Relaxed structures: Li2TlPO4

In Li2TlPO4, every P atom was replaced by N or As. Each began in the structure of Li2TlPO4, and the atoms and the lattice relaxed within its symmetry.

Li2TlPO4 (I-42m), relaxed in r2SCAN (our DFT code):
{"group": "I-42m", "cell": {"a": 5.26, "c": 7.225}, "sites": [["Li", "4d", 0, 0.5, 0.25], ["O", "8i", 0.1674, 0.1674, 0.3717], ["P", "2b", 0, 0, 0.5], ["Tl", "2a", 0, 0, 0]]}

Li2TlPO4 (I-42m), relaxed in r2SCAN+D3(BJ) (GPAW):
{"group": "I-42m", "cell": {"a": 5.252, "c": 7.186}, "sites": [["Li", "4d", 0, 0.5, 0.25], ["O", "8i", 0.1684, 0.1684, 0.3707], ["P", "2b", 0, 0, 0.5], ["Tl", "2a", 0, 0, 0]]}

Li2TlNO4 (I-42m), relaxed in PBEsol (our DFT code):
{"group": "I-42m", "cell": {"a": 5.137, "c": 6.861}, "sites": [["Li", "4d", 0, 0.5, 0.25], ["N", "2b", 0, 0, 0.5], ["O", "8i", 0.1547, 0.1547, 0.3819], ["Tl", "2a", 0, 0, 0]]}

Li2TlNO4 (I-42m), relaxed in r2SCAN+D3(BJ) (GPAW):
{"group": "I-42m", "cell": {"a": 5.138, "c": 6.879}, "sites": [["Li", "4d", 0, 0.5, 0.25], ["N", "2b", 0, 0, 0.5], ["O", "8i", 0.1546, 0.1546, 0.3822], ["Tl", "2a", 0, 0, 0]]}

Li2TlAsO4 (I-42m), relaxed in r2SCAN+D3(BJ) (GPAW):
{"group": "I-42m", "cell": {"a": 5.355, "c": 7.387}, "sites": [["As", "2b", 0, 0, 0.5], ["Li", "4d", 0, 0.5, 0.25], ["O", "8i", 0.1803, 0.1803, 0.3602], ["Tl", "2a", 0, 0, 0]]}
